Relaxed structures: amorphous SiO2/HfO2 with an oxide layer of 75% Ba and 25% Te

Each slab has the added oxide between SiO2 below and HfO2 above. Learned potentials melted, quenched and relaxed it. DFT then relaxed only its middle, for up to 12 steps.

A slab (Ba6Hf24O106Si24Te2), relaxed in r2SCAN:
162
Lattice="10.5 0 0 0 10.5 0 0 0 30" pbc="T T F"
O 4.412 6.795 5.416
O 7.144 5.593 5.517
O 6.762 8.245 5.555
O 9.366 8.758 5.564
O 7.743 0.365 5.75
O 1.712 7.989 5.746
Si 6.051 6.814 5.931
O 9.973 4.476 5.998
O 1.966 5.513 5.952
Si 2.872 6.86 6.136
Si 7.913 9.271 6.145
O 7.751 3.126 6.295
Si 8.308 4.665 6.321
O 5.55 1.588 6.426
Si 0.274 8.526 6.384
Si 7.18 1.645 6.625
Si 0.908 4.649 6.858
O 0.64 10.018 6.875
O 3.124 0.401 6.976
O 1.903 3.441 7.381
Si 4.538 0.977 7.543
O 5.881 6.712 7.543
O 10.245 7.582 7.584
O 8.402 5.485 7.718
O 3.268 7.054 7.714
Si 1.796 0.036 7.846
O 7.734 9.245 7.793
O 4.245 4.676 7.919
O 7.498 1.3 8.203
O 0.429 5.288 8.29
Si 4.544 6.226 8.301
Si 3.195 3.532 8.393
Si 9.655 6.299 8.369
O 5.365 10.351 8.394
O 4.045 2.17 8.501
O 1.057 1.199 8.741
Si 6.973 10.341 8.752
O 2.264 9.379 8.892
O 2.894 4.054 9.924
O 4.65 6.033 9.915
O 9.163 6.507 9.875
O 4.659 8.514 10.011
O 9.223 0.938 10.214
Si 0.335 1.375 10.178
Si 3.073 8.97 10.224
O 6.926 10.028 10.314
O 0.483 2.846 10.75
O 9.404 8.833 10.776
Si 3.98 4.865 10.881
O 2.225 7.771 10.917
Si 5.977 8.811 10.918
Si 8.655 7.45 11.065
O 7.021 7.581 11.073
O 0.67 0.228 11.335
O 3.254 10.159 11.32
Si 9.558 10.298 11.419
O 4.993 3.868 11.595
Ba 7.176 2.232 11.98
O 0.344 5.028 12.036
O 3.247 5.73 12.133
Si 0.447 3.421 12.294
O 5.509 9.379 12.333
Si 2.493 7.152 12.405
O 9.051 6.886 12.528
O 8.839 0.058 12.777
Si 3.973 9.778 12.752
O 9.513 3.031 12.993
O 1.684 2.956 13.177
Si 10.331 6.061 13.155
O 3.373 8.286 13.216
O 1.125 7.071 13.307
O 3.829 0.42 13.816
Ba 4.099 3.467 14.022
O 6.992 4.338 14.127
Ba 1.142 0.72 14.418
O 9.834 5.423 14.539
Ba 6.488 6.913 14.521
O 7.497 1.784 14.572
O 6.701 9.547 14.588
Hf 8.634 3.644 14.787
Te 8.095 0.07 15.191
O 3.806 5.655 15.258
O 9.93 2.142 15.811
Ba 4.765 10.239 16.347
O 2.32 0.588 16.53
O 7.846 7.494 16.543
Te 3.451 6.651 16.79
O 5.13 7.445 16.817
O 7.33 0.348 16.88
O 8.689 3.997 16.948
Ba 10.261 7.249 16.902
Si 9.668 2.695 17.289
O 3.638 5.255 18.061
O 0.513 2.708 18.224
Hf 7.082 7.49 18.348
O 3.359 9.235 18.314
O 0.511 9.573 18.285
O 8.717 1.951 18.392
O 0.877 5.47 18.432
Hf 2.164 0.268 18.474
O 6.216 5.551 18.501
O 3.157 2.233 18.567
O 6.116 2.241 18.613
O 5.972 9.309 18.588
Hf 7.291 3.908 18.879
Hf 2.2 3.962 18.925
O 8.709 6.346 18.943
Hf 7.36 0.32 18.987
O 8.427 8.983 18.996
Hf 10.174 5.667 20.03
Hf 4.543 9.067 20.032
Hf 10.105 9.356 20.03
Hf 4.646 2.131 20.084
Hf 10.014 2.167 20.138
O 8.892 3.918 20.092
Hf 4.814 5.754 20.097
O 3.603 7.284 20.101
O 3.583 0.39 20.204
O 3.629 4.032 20.336
O 8.831 0.54 20.414
O 0.891 0.587 20.398
O 0.922 3.872 20.546
O 6.143 7.418 20.469
O 0.415 7.516 20.488
O 6.097 0.529 20.567
O 6.175 3.96 20.564
O 4.943 2.225 22.204
O 10.197 2.224 22.18
O 4.942 5.724 22.203
O 10.196 5.722 22.18
O 4.942 9.223 22.204
O 10.195 9.223 22.18
O 2.225 2.217 22.39
O 7.47 2.226 22.388
O 2.224 5.719 22.387
O 7.469 5.723 22.389
O 2.225 9.219 22.39
O 7.467 9.225 22.39
Hf 1.111 0.468 22.668
Hf 6.355 0.475 22.685
Hf 1.11 3.968 22.666
Hf 6.355 3.974 22.686
Hf 1.11 7.469 22.666
Hf 6.355 7.473 22.686
Hf 3.69 2.217 23.787
Hf 8.947 2.223 23.768
Hf 3.689 5.718 23.785
Hf 8.947 5.722 23.768
Hf 3.69 9.218 23.787
Hf 8.946 9.223 23.768
O 10.238 0.473 24.136
O 10.241 3.97 24.136
O 10.239 7.473 24.135
O 2.542 0.468 24.208
O 4.985 0.472 24.16
O 7.799 0.476 24.203
O 2.542 3.968 24.203
O 4.986 3.972 24.162
O 7.801 3.975 24.204
O 2.542 7.467 24.204
O 4.986 7.469 24.161
O 7.8 7.473 24.202

A slab (Ba6Hf24O106Si24Te2), relaxed in r2SCAN:
162
Lattice="10.5 0 0 0 10.5 0 0 0 30" pbc="T T F"
O 4.008 6.889 5.338
O 0.987 2.714 5.476
O 1.86 5.415 5.464
O 1.375 8.033 5.522
O 0.278 0.039 5.669
O 5.607 4.732 5.708
O 6.736 7.254 5.723
Si 2.464 6.873 5.935
O 9.162 8.438 5.876
Si 5.41 6.345 6.032
O 5.872 1.86 6.059
Si 0.933 4.253 6.098
O 9.908 4.815 6.203
Si 0.179 8.973 6.175
Si 1.073 1.298 6.328
O 6.916 9.828 6.322
O 2.594 0.757 6.549
Si 6.163 3.413 6.526
O 7.766 3.491 6.544
Si 7.649 8.38 6.514
Si 6.219 0.589 7.056
Si 8.824 4.387 7.344
O 1.383 4.031 7.627
O 5.21 6.527 7.631
O 2.664 7.051 7.555
O 4.829 0.07 7.752
O 0.377 8.959 7.773
O 0.527 1.597 7.858
Si 3.307 0.58 8.004
O 5.564 3.476 8.026
O 8.032 5.595 8.024
O 7.77 8.082 8.124
O 7.292 1.156 8.168
Si 3.836 6.4 8.482
O 3.392 2.081 8.626
Si 0.557 3.048 8.606
O 9.531 3.603 8.584
O 3.46 4.846 8.604
Si 4.21 3.451 8.89
O 2.446 10.055 8.966
Si 7.966 6.804 9.066
Si 1.065 9.26 9.22
Si 7.41 1.695 9.688
O 4.163 7.085 9.909
O 1.29 7.806 9.937
O 9.302 6.859 10.004
O 8.879 1.261 10.112
O 1.155 2.809 10.066
O 6.77 6.493 10.081
O 7.216 3.265 10.248
O 0.786 5.24 10.447
O 0.219 10.037 10.37
O 4.579 3.426 10.46
O 6.143 1.213 10.65
Si 0.302 6.75 10.625
Si 5.453 7.055 10.93
Si 9.427 0.152 11.129
Si 5.868 2.776 11.162
Si 1.142 3.877 11.297
O 5.888 8.549 11.378
O 8.349 9.497 11.388
O 10.322 3.484 12.204
O 2.381 3.936 12.224
Ba 7.95 5.142 12.223
O 5.335 6.068 12.158
O 0.237 6.861 12.27
Si 7.166 8.867 12.367
O 9.706 0.923 12.534
O 5.976 3.145 12.699
O 7.831 7.563 13.065
Si 10.043 2.325 13.332
O 6.72 9.873 13.527
Ba 3.89 4.848 13.75
Te 0.37 8.038 13.781
O 8.871 3.017 14.215
O 2.113 7.785 14.333
O 0.728 1.852 14.356
Ba 6.734 1.54 14.632
O 10.013 6.958 15.014
Ba 7.821 8.683 15.525
O 8.9 0.483 15.896
Hf 0.041 1.344 16.145
Ba 8.915 4.928 16.204
O 3.43 4.287 16.363
O 6.737 3.391 16.545
Ba 3.209 8.928 16.465
O 5.845 10.023 16.78
O 0.087 3.144 17.039
O 6.894 6.907 17.128
O 1.207 0.08 17.191
O 1.9 6.332 17.45
Si 2.947 5.098 17.593
Te 5.961 3.234 18.186
O 4.294 5.61 18.51
O 4.306 1.036 18.632
Hf 5.861 10.33 18.643
O 6.978 1.692 18.758
Hf 6.074 6.694 18.78
O 9.819 1.412 18.897
O 6.991 4.732 18.903
O 9.979 5.144 18.857
O 4.912 8.44 18.882
O 10.044 8.488 18.863
O 2.083 8.582 18.867
Hf 0.493 3.197 18.964
O 2.276 4.328 18.965
Hf 0.802 6.878 19.114
Hf 0.866 10.323 19.198
O 1.778 1.748 19.511
O 7.546 10.001 19.925
O 7.588 6.878 20.136
Hf 8.465 1.405 20.347
Hf 3.515 1.333 20.418
Hf 8.592 4.914 20.414
Hf 3.486 8.495 20.395
Hf 8.797 8.483 20.446
Hf 3.58 5.106 20.472
O 2.262 6.667 20.508
O 2.292 10.155 20.704
O 4.38 3.233 20.805
O 7.68 3.18 20.757
O 10.169 3.384 20.83
O 4.833 6.653 20.876
O 10.061 6.767 20.895
O 4.82 10.204 20.87
O 9.987 10.234 20.886
O 3.619 1.472 22.536
O 8.869 1.475 22.525
O 3.619 4.971 22.536
O 8.873 4.977 22.522
O 3.615 8.479 22.537
O 8.869 8.486 22.522
O 0.901 1.476 22.728
O 6.147 1.473 22.73
O 0.901 4.973 22.724
O 6.147 4.976 22.723
O 0.898 8.478 22.729
O 6.145 8.476 22.724
Hf 5.033 3.224 23.017
Hf 10.286 3.224 23.007
Hf 5.032 6.725 23.017
Hf 10.288 6.725 23.006
Hf 5.03 10.225 23.02
Hf 10.284 10.228 23.01
Hf 2.37 1.473 24.122
Hf 7.624 1.474 24.113
Hf 2.369 4.971 24.12
Hf 7.623 4.976 24.107
Hf 2.368 8.475 24.123
Hf 7.622 8.476 24.108
O 1.222 3.225 24.544
O 3.667 3.22 24.492
O 6.477 3.228 24.538
O 8.917 3.227 24.478
O 1.225 6.722 24.538
O 3.667 6.723 24.493
O 6.479 6.727 24.536
O 8.92 6.728 24.475
O 1.223 10.226 24.543
O 3.666 10.224 24.498
O 6.476 10.223 24.541
O 8.918 10.228 24.485

A slab (Ba6Hf24O106Si24Te2), relaxed in r2SCAN:
162
Lattice="10.5 0 0 0 10.5 0 0 0 30" pbc="T T F"
O 7.545 0.778 5.343
O 10.329 0.141 5.459
O 1.851 8.677 5.571
O 4.796 1.503 5.687
O 2.276 0.732 5.837
O 2.401 5.958 5.788
O 6.737 3.185 5.855
Si 8.825 0.057 6.071
Si 6.364 1.635 6.1
O 4.416 7.71 6.072
O 8.548 8.969 6.066
Si 2.773 7.508 6.224
Si 1.202 10.078 6.164
O 2.776 3.269 6.347
O 6.147 5.694 6.266
Si 3.366 1.736 6.454
O 0.393 4.509 6.803
Si 2.027 4.667 6.756
Si 6.69 4.343 6.967
O 9.346 6.672 7.007
Si 5.548 6.995 7.028
Si 8.456 7.984 7.332
O 8.212 4.478 7.51
O 6.854 7.806 7.54
O 8.913 0.657 7.603
Si 9.656 5.201 7.618
O 6.475 1.238 7.682
O 2.497 7.604 7.823
O 0.888 9.844 7.755
O 3.584 1.217 7.969
O 5.593 3.934 8.109
O 2.55 5.073 8.245
O 4.798 6.534 8.388
O 9.142 8.653 8.636
Si 7.773 1.135 8.665
Si 3.217 6.475 8.734
Si 0.05 9.358 9.057
O 10.115 5.268 9.166
O 7.537 2.645 9.391
Si 5.99 3.175 9.537
Si 3.651 1.375 9.559
O 7.54 0.121 9.85
O 2.642 2.613 9.806
O 5.12 1.909 9.944
O 10.323 0.185 10.006
O 10.13 2.688 10.046
O 0.763 8.302 10.085
Ba 7.437 6.321 10.225
O 6.178 8.372 10.202
O 3.126 6.601 10.283
O 3.414 0.08 10.504
Si 10.186 4.257 10.489
O 5.633 4.297 10.709
Si 6.773 9.636 10.885
Si 10.294 1.413 11.104
O 1.194 4.414 11.15
Si 2.152 3.113 11.252
O 9.02 4.672 11.458
Si 0.608 8.193 11.741
O 1.285 1.853 11.819
Si 3.266 7.038 11.797
O 5.692 10.44 11.833
O 9.675 7.456 12.031
O 7.916 9.316 12.02
Si 4.082 10.093 11.957
O 4.026 8.427 12.064
O 3.47 3.441 12.156
Si 4.835 4.351 12.191
O 1.754 7.141 12.34
O 9.307 1.451 12.351
O 4.227 5.89 12.491
O 0.679 9.567 12.48
O 7.312 6.814 12.798
Si 8.394 8.008 12.871
O 3.53 0.165 13.301
O 5.885 3.998 13.319
Ba 8.419 4.563 13.827
Ba 7.526 0.644 14.02
Ba 1.256 0.633 14.145
O 8.36 8.598 14.392
Ba 5.502 7.428 14.487
O 10.074 6.773 14.665
O 5.307 1.727 15.268
Te 1.059 6.238 15.648
Te 5.009 3.442 15.735
O 7.366 6.154 15.703
O 9.589 0.704 15.798
O 2.017 7.794 15.902
Hf 8.535 7.518 16.172
O 6.775 8.785 16.528
O 10.315 3.346 16.776
O 6.503 3.494 16.937
O 3.545 3.242 16.986
O 10.266 6.286 17.068
Hf 9.917 1.487 17.453
Ba 2.871 9.29 17.841
O 1.135 0.665 18.234
O 8.617 8.117 18.234
O 8.329 0.466 18.433
Hf 10.279 4.541 18.368
Hf 6.985 9.38 18.37
O 5.151 10.379 18.441
O 8.394 5.482 18.543
O 1.697 5.573 18.47
O 4.979 5.148 18.63
Hf 3.096 4.057 18.752
Hf 6.901 4.112 18.788
O 8.846 2.974 18.947
O 1.2 3.184 19.174
O 3.541 2.366 19.734
O 3.3 7.553 19.724
O 6.53 7.743 19.652
O 6.437 2.434 19.834
Hf 8.627 6.947 19.905
Hf 4.955 0.966 20.049
O 10.464 7.781 19.994
Hf 1.584 1.412 20.061
Hf 8.285 1.449 20.212
Hf 4.985 6.49 20.154
Hf 1.524 6.632 20.227
O 10.259 5.284 20.428
O 6.722 5.247 20.535
O 6.816 10.444 20.503
O 3.133 10.486 20.456
O 10.203 0.85 20.561
O 3.236 5.128 20.564
O 1.481 3.338 22.093
O 4.982 3.337 22.091
O 8.485 3.339 22.089
O 1.474 8.589 22.086
O 4.983 8.587 22.086
O 8.493 8.589 22.086
O 1.481 0.616 22.28
O 4.983 0.613 22.282
O 8.484 0.616 22.277
O 1.48 5.863 22.282
O 4.981 5.862 22.283
O 8.482 5.865 22.278
Hf 3.229 4.748 22.576
Hf 6.732 4.749 22.573
Hf 10.23 4.747 22.573
Hf 3.23 10.002 22.569
Hf 6.735 10 22.567
Hf 10.233 9.997 22.571
Hf 1.481 2.082 23.675
Hf 4.983 2.084 23.672
Hf 8.484 2.083 23.671
Hf 1.479 7.336 23.67
Hf 4.982 7.335 23.669
Hf 8.484 7.335 23.669
O 3.232 3.377 24.048
O 6.734 3.377 24.044
O 10.228 3.375 24.047
O 3.228 8.628 24.037
O 6.735 8.627 24.037
O 10.233 8.626 24.049
O 3.232 0.936 24.096
O 6.733 0.935 24.096
O 10.232 0.932 24.098
O 3.23 6.188 24.098
O 6.732 6.187 24.096
O 10.229 6.183 24.098

A slab (Ba6Hf24O106Si24Te2), relaxed in r2SCAN:
162
Lattice="10.5 0 0 0 10.5 0 0 0 30" pbc="T T F"
O 3.939 5.173 5.41
O 6.318 6.711 5.388
O 1.421 1.264 5.641
O 8.316 8.392 5.566
O 9.181 1.003 5.707
O 1.202 4.577 5.706
O 3.978 0.631 5.842
O 0.269 9.429 5.842
O 8.992 4.563 5.904
O 10.44 6.802 5.914
O 5.67 9.144 5.874
O 6.534 1.057 6.066
Si 5.37 5.598 6.079
Si 6.825 8.054 6.149
Si 0.126 0.5 6.225
O 6.305 4.277 6.236
Si 2.709 4.539 6.298
Si 9.786 8.22 6.272
Si 10.389 5.257 6.387
Si 5.329 0.082 6.517
Si 2.78 1.459 6.51
O 3.137 3.019 6.595
Si 7.97 1.132 6.789
Si 7.769 4.099 6.894
O 8.038 2.604 7.424
O 4.993 6.322 7.48
O 2.613 5.385 7.682
O 0.086 0.824 7.837
O 7.034 8.044 7.778
O 9.595 8.329 7.888
O 8.042 10.459 7.901
O 2.591 0.856 8.011
O 10.423 5.112 8.021
O 5.168 0.045 8.14
O 7.86 4.992 8.244
Si 3.793 6.082 8.523
Si 8.206 8.943 8.466
Si 1.27 0.757 8.938
Si 9.235 4.966 9.113
O 3.285 7.44 9.253
O 1.076 9.802 9.633
Si 4.866 0.149 9.742
O 4.306 5.137 9.769
O 1.05 1.933 10.032
O 9.429 6.297 10.023
O 9.216 3.713 10.133
O 8.288 8.744 10.069
O 6.238 0.864 10.312
O 5.06 9.092 10.331
O 3.53 0.652 10.383
Si 3.827 8.12 10.628
Si 9.161 7.623 10.874
Si 1.177 9.39 11.175
Si 4.794 5.452 11.281
O 6.404 5.247 11.418
O 10.483 8.327 11.491
O 2.579 8.652 11.531
Si 1.155 1.819 11.636
O 4.528 7.025 11.613
Si 6.245 1.593 11.74
O 5.114 2.765 11.707
Si 8.977 3.262 11.668
O 7.748 2.252 11.915
O 1.08 0.24 12.094
O 8.23 7.116 12.109
O 10.34 2.588 12.238
O 2.433 2.499 12.348
O 3.875 4.757 12.446
Si 7.487 5.707 12.545
O 8.647 4.561 12.611
Si 3.901 3.131 12.716
O 5.961 0.694 13.035
Ba 6.441 8.734 13.302
O 6.768 6.066 13.92
Ba 3.188 0.231 14.325
O 4.168 2.811 14.25
O 8.491 9.792 14.459
O 0.71 0.071 15.062
Ba 7.233 1.754 15.07
O 4.902 8.966 15.38
Ba 4.499 5.134 15.486
Te 8.247 5.364 15.777
Te 9.791 9.601 15.773
O 6.775 4.221 15.863
Ba 0.721 2.395 16.546
O 9.156 0.563 16.77
O 3.412 0.375 16.935
O 9.099 4.028 16.918
O 2.602 4.165 16.901
O 7.71 6.719 16.925
Hf 5.141 9.777 17.133
O 6.581 0.627 17.252
Ba 2.45 7.294 18.132
O 6.323 8.553 18.376
O 4.36 5.526 18.543
O 1.197 9.666 18.454
Hf 8.066 0.597 18.713
O 9.532 2.135 18.706
Hf 3.149 3.856 18.741
O 4.247 2.083 18.786
O 9.551 5.89 18.777
O 3.977 9.245 18.79
O 8.951 9.186 18.834
O 1.692 2.27 18.949
Hf 8.507 4.008 18.913
Hf 2.747 0.414 19.005
Hf 7.936 7.349 19.035
O 7.117 2.568 19.342
O 7.065 5.331 19.347
O 1.733 4.883 19.693
O 6.564 0.198 20.097
O 1.247 7.591 20.212
Hf 0.101 9.249 20.167
Hf 5.458 1.971 20.317
Hf 5.315 5.79 20.297
Hf 5.366 9.021 20.284
Hf 0.202 2.002 20.352
Hf 0.218 5.908 20.395
O 1.369 0.366 20.64
O 6.63 7.452 20.596
O 9.302 0.513 20.697
O 4.437 3.9 20.72
O 9.585 3.918 20.695
O 4.084 0.391 20.773
O 4.096 7.375 20.768
O 9.267 7.484 20.789
O 0.027 2.17 22.43
O 5.278 2.171 22.432
O 0.028 5.68 22.427
O 5.278 5.676 22.431
O 0.029 9.177 22.428
O 5.278 9.177 22.431
O 2.75 2.18 22.625
O 8 2.181 22.625
O 2.751 5.68 22.626
O 7.999 5.68 22.623
O 2.75 9.179 22.624
O 8.002 9.178 22.625
Hf 3.866 0.429 22.914
Hf 9.116 0.43 22.912
Hf 3.865 3.93 22.918
Hf 9.114 3.931 22.914
Hf 3.865 7.431 22.915
Hf 9.116 7.43 22.912
Hf 1.28 2.177 24.014
Hf 6.53 2.177 24.016
Hf 1.279 5.679 24.013
Hf 6.53 5.679 24.016
Hf 1.28 9.178 24.014
Hf 6.532 9.178 24.015
O 2.427 0.429 24.438
O 5.238 0.43 24.387
O 7.678 0.428 24.438
O 10.487 0.429 24.386
O 2.428 3.929 24.441
O 5.237 3.929 24.389
O 7.678 3.93 24.441
O 10.487 3.931 24.383
O 2.428 7.429 24.439
O 5.237 7.433 24.387
O 7.679 7.427 24.44
O 10.486 7.431 24.386

A slab (Ba6Hf24O106Si24Te2), relaxed in r2SCAN:
162
Lattice="10.5 0 0 0 10.5 0 0 0 30" pbc="T T F"
O 1.486 5.811 5.229
O 1.448 0.438 5.522
O 2.027 2.975 5.485
O 0.643 8.482 5.585
O 9.312 0.175 5.903
O 3.98 1.221 5.9
Si 1.259 4.335 5.942
O 10.128 4.132 5.981
O 6.756 0.891 6.065
Si 1.515 7.2 6.138
O 5.111 9.277 6.146
Si 0.287 9.986 6.144
Si 2.407 1.551 6.218
O 3.102 7.544 6.351
Si 5.26 0.381 6.471
Si 8.188 0.898 6.878
Si 4.492 8.036 7.029
O 8.543 2.497 7.204
Si 9.067 4.085 7.237
O 7.865 5.227 7.158
O 5.612 6.841 7.225
O 1.867 4.511 7.445
O 0.76 6.857 7.544
O 2.063 1.444 7.849
O 0.387 9.993 7.768
Si 6.961 6.324 8.024
O 5.217 0.581 8.071
O 8.077 10.421 8.223
Si 0.943 5.465 8.365
O 10.018 4.666 8.488
O 7.754 7.709 8.456
O 4.125 8.691 8.486
Si 0.948 0.635 8.769
O 10.245 1.717 8.956
Si 7.684 9.168 9.185
Si 4.861 9.972 9.179
O 6.742 5.502 9.481
O 8.127 3.217 9.747
O 6.184 9.283 9.749
O 1.55 5.884 9.784
Si 9.505 2.446 10.147
O 1.394 0.298 10.266
O 2.315 8.446 10.288
O 3.948 10.496 10.368
Si 7.347 4.417 10.544
O 8.399 9.485 10.636
Si 1.437 7.192 10.8
O 10.466 3.492 10.922
Si 2.564 9.885 11.016
O 6.54 1.054 11.266
O 9.138 1.34 11.307
O 10.474 7.51 11.254
O 6.239 3.692 11.482
Si 7.935 0.255 11.552
O 8.447 5.035 11.624
O 2.415 6.703 12.062
Si 5.903 2.26 12.203
Si 9.805 4.308 12.15
O 4.298 2.248 12.353
O 2.656 9.854 12.593
O 1.693 2.187 12.706
O 0.329 5.286 12.87
O 2.919 4.42 12.987
O 7.953 10.324 13.126
Si 1.901 5.652 13.158
Si 3.128 2.855 13.292
O 9.512 3.154 13.302
Te 0.097 1.587 13.47
Ba 4.64 7.78 13.486
Ba 9.39 7.845 13.483
O 6.585 1.997 13.662
Si 6.897 0.483 14.337
O 7.04 7.057 14.36
O 5.566 10.108 14.381
O 1.909 6.289 14.596
O 3.28 2.553 14.837
O 0.717 9.203 14.935
Ba 3.135 0.04 15.232
O 0.545 2.091 15.235
O 5.166 5.538 15.567
O 7.712 0.62 15.708
Si 6.628 6.309 15.706
O 3.532 7.966 15.904
Hf 1.418 7.72 16.022
Te 1.471 3.67 16.253
O 10.107 6.927 16.306
O 7.729 5.303 16.355
Ba 10.139 0.287 16.943
O 6.176 7.335 16.947
O 10.344 4.085 17.019
Hf 4.282 6.509 17.132
O 2.217 6.047 17.43
O 1.862 2.286 17.458
Ba 6.605 3.121 17.503
O 1.611 9.15 17.499
Hf 9.207 5.792 17.67
Ba 7.018 9.392 18.116
O 4.773 4.947 18.42
O 8.746 7.517 18.724
O 8.515 0.86 18.808
O 8.244 4.353 18.877
O 3.635 7.696 18.999
O 3.412 0.619 19.076
Hf 1.971 6.082 19.435
Hf 2.203 9.412 19.357
O 0.03 5.572 19.504
Hf 1.955 2.217 19.561
O 2.575 4.14 19.557
O 0.779 0.334 19.668
O 5.448 2.549 20.044
O 1.017 7.888 20.096
O 0.165 2.714 20.248
O 5.697 9.532 20.314
Hf 4.597 4.428 20.358
Hf 9.431 0.89 20.501
Hf 9.236 4.178 20.545
Hf 9.549 7.624 20.543
Hf 4.658 0.788 20.683
O 5.731 6.068 20.651
Hf 4.746 7.746 20.761
O 8.777 9.448 20.998
O 3.199 6.09 21.09
O 3.114 2.194 21.177
O 8.299 2.466 21.167
O 8.565 6.005 21.202
O 3.259 9.44 21.159
O 4.417 0.716 22.78
O 9.663 0.725 22.768
O 4.42 4.218 22.778
O 9.665 4.223 22.772
O 4.421 7.71 22.783
O 9.668 7.72 22.773
O 1.89 0.711 22.964
O 7.136 0.726 22.972
O 1.89 4.21 22.966
O 7.138 4.228 22.977
O 1.894 7.71 22.971
O 7.138 7.722 22.975
Hf 3.006 2.462 23.258
Hf 8.252 2.475 23.257
Hf 3.008 5.959 23.261
Hf 8.254 5.974 23.261
Hf 3.006 9.462 23.262
Hf 8.251 9.475 23.255
Hf 0.416 0.713 24.352
Hf 5.668 0.721 24.366
Hf 0.417 4.211 24.355
Hf 5.667 4.221 24.368
Hf 0.418 7.711 24.357
Hf 5.669 7.718 24.37
O 4.373 2.47 24.735
O 9.624 2.471 24.728
O 4.37 5.962 24.743
O 9.622 5.969 24.734
O 4.37 9.468 24.741
O 9.621 9.474 24.726
O 1.565 2.459 24.779
O 6.816 2.472 24.788
O 1.563 5.958 24.78
O 6.816 5.974 24.794
O 1.561 9.461 24.78
O 6.813 9.472 24.785

A slab (Ba6Hf24O106Si24Te2), relaxed in r2SCAN:
162
Lattice="10.5 0 0 0 10.5 0 0 0 30" pbc="T T F"
O 3.78 10.468 5.415
O 1.109 0.936 5.493
O 9.047 0.356 5.704
O 6.567 9.819 5.673
O 8.426 7.992 5.832
Si 2.573 0.771 6.174
Si 8.095 9.594 6.205
Si 10.237 1.318 6.328
O 10.096 2.97 6.338
O 6.473 6.124 6.33
Si 5.128 10.182 6.339
O 3.135 2.263 6.513
O 8.878 5.301 6.577
Si 7.968 6.648 6.687
O 5.051 3.951 6.858
O 5.435 1.147 7.021
O 4.681 8.892 7.224
Si 4.541 2.48 7.309
Si 9.962 4.317 7.301
Si 5.628 5.337 7.481
O 0.673 5.413 7.58
O 2.347 10.496 7.61
O 8.275 9.634 7.818
O 10.433 0.871 7.883
O 2.32 7.533 7.999
O 4.578 6.407 8.089
Si 3.906 7.888 8.238
O 7.896 7.128 8.256
Si 0.96 6.769 8.474
O 10.276 7.886 8.462
Si 1.273 0.52 8.714
O 9.624 3.639 8.747
O 6.603 4.826 8.68
Si 8.754 8.41 8.77
O 4.354 2.448 8.915
O 1.829 1.872 9.424
O 4.329 8.402 9.722
Si 3.121 2.666 9.942
O 1.13 9.951 9.909
O 1.168 6.323 10.007
O 2.649 4.186 10.161
Si 6.607 5.123 10.25
O 8.371 8.74 10.269
Si 9.282 3.632 10.355
O 6.193 6.621 10.615
O 8.148 4.78 10.696
O 8.725 2.196 10.858
Si 2.308 5.589 10.878
Si 4.836 7.481 11.004
O 5.644 4.117 11.091
O 3.657 6.371 11.079
O 3.755 2.167 11.36
O 10.46 3.949 11.452
Si 0.988 9.987 11.548
Si 8.756 8.961 11.81
O 0.264 0.893 11.914
O 10.377 8.801 11.902
Si 4.884 3.102 12.124
Si 9.221 1.352 12.209
O 8.332 10.464 12.237
O 1.669 5.554 12.379
O 5.042 8.232 12.357
O 2.229 9.646 12.46
O 8.088 7.849 12.758
O 5.928 2.209 12.883
Si 0.546 4.466 12.896
O 4.05 4.057 13.169
Ba 4.615 10.473 13.151
Ba 7.541 4.237 13.398
O 9.141 2.184 13.556
O 1.482 3.433 13.754
O 10.024 5.269 13.834
Ba 1.215 7.69 13.998
Si 3.021 3.6 14.357
Si 8.086 7.947 14.403
O 6.857 9.047 14.743
O 3.363 2.115 14.889
O 9.489 8.468 14.937
O 7.548 6.536 15.017
O 3.142 4.698 15.545
O 8.317 4.017 15.787
Ba 0.039 1.822 15.996
O 5.025 10.294 16.05
Te 9.409 5.522 16.159
Ba 5.18 6.982 16.338
Te 6.898 10.194 16.294
O 0.427 4.394 16.455
O 5.763 2.343 16.632
O 2.355 0 16.65
Hf 3.936 1.481 16.723
O 2.204 7.007 16.676
Hf 2.163 4.976 17.343
Hf 7.129 3.476 17.463
O 6.901 8.83 17.516
O 2.439 2.814 17.572
Hf 2.115 8.817 17.621
O 8.55 2.06 17.829
O 5.913 5.106 17.849
O 8.728 5.141 17.96
O 3.964 8.395 18.336
O 0.277 8.518 18.3
O 0.355 1.346 18.779
O 4.182 1.35 18.795
O 3.449 5.2 18.963
O 0.778 5.262 19.093
Hf 2.164 1.736 19.339
O 6.76 3.239 19.461
Hf 9.096 1.602 19.701
O 2.143 9.884 19.692
Hf 5.605 5.04 19.849
O 7.289 0.662 19.856
Hf 9.228 5.255 19.889
O 7.378 5.923 20.104
Ba 7.355 8.572 20.149
Hf 5.62 1.629 20.247
Hf 0.474 8.696 20.235
Hf 3.725 8.57 20.257
O 2.006 3.219 20.535
Hf 2.173 5.195 20.497
O 2.086 7.346 20.486
O 9.447 3.391 20.646
O 4.753 6.859 20.734
O 9.787 7.037 20.724
O 9.736 10.254 20.702
O 4.695 3.431 20.819
O 4.732 10.27 20.811
O 0.729 1.633 22.401
O 5.982 1.633 22.407
O 0.732 5.129 22.399
O 5.981 5.135 22.407
O 0.731 8.63 22.401
O 5.984 8.63 22.405
O 3.456 1.636 22.603
O 8.702 1.634 22.595
O 3.454 5.137 22.601
O 8.704 5.137 22.594
O 3.454 8.637 22.603
O 8.706 8.634 22.595
Hf 4.57 3.387 22.892
Hf 9.818 3.385 22.881
Hf 4.568 6.888 22.893
Hf 9.82 6.885 22.882
Hf 4.57 10.386 22.894
Hf 9.819 10.386 22.883
Hf 1.983 1.635 23.987
Hf 7.236 1.633 23.989
Hf 1.982 5.133 23.987
Hf 7.237 5.135 23.988
Hf 1.981 8.634 23.988
Hf 7.238 8.631 23.989
O 0.689 3.385 24.355
O 3.13 3.385 24.415
O 5.942 3.387 24.364
O 8.383 3.385 24.407
O 0.688 6.885 24.356
O 3.128 6.885 24.416
O 5.942 6.889 24.363
O 8.385 6.883 24.412
O 0.69 10.384 24.356
O 3.13 10.386 24.418
O 5.944 10.384 24.363
O 8.385 10.384 24.41
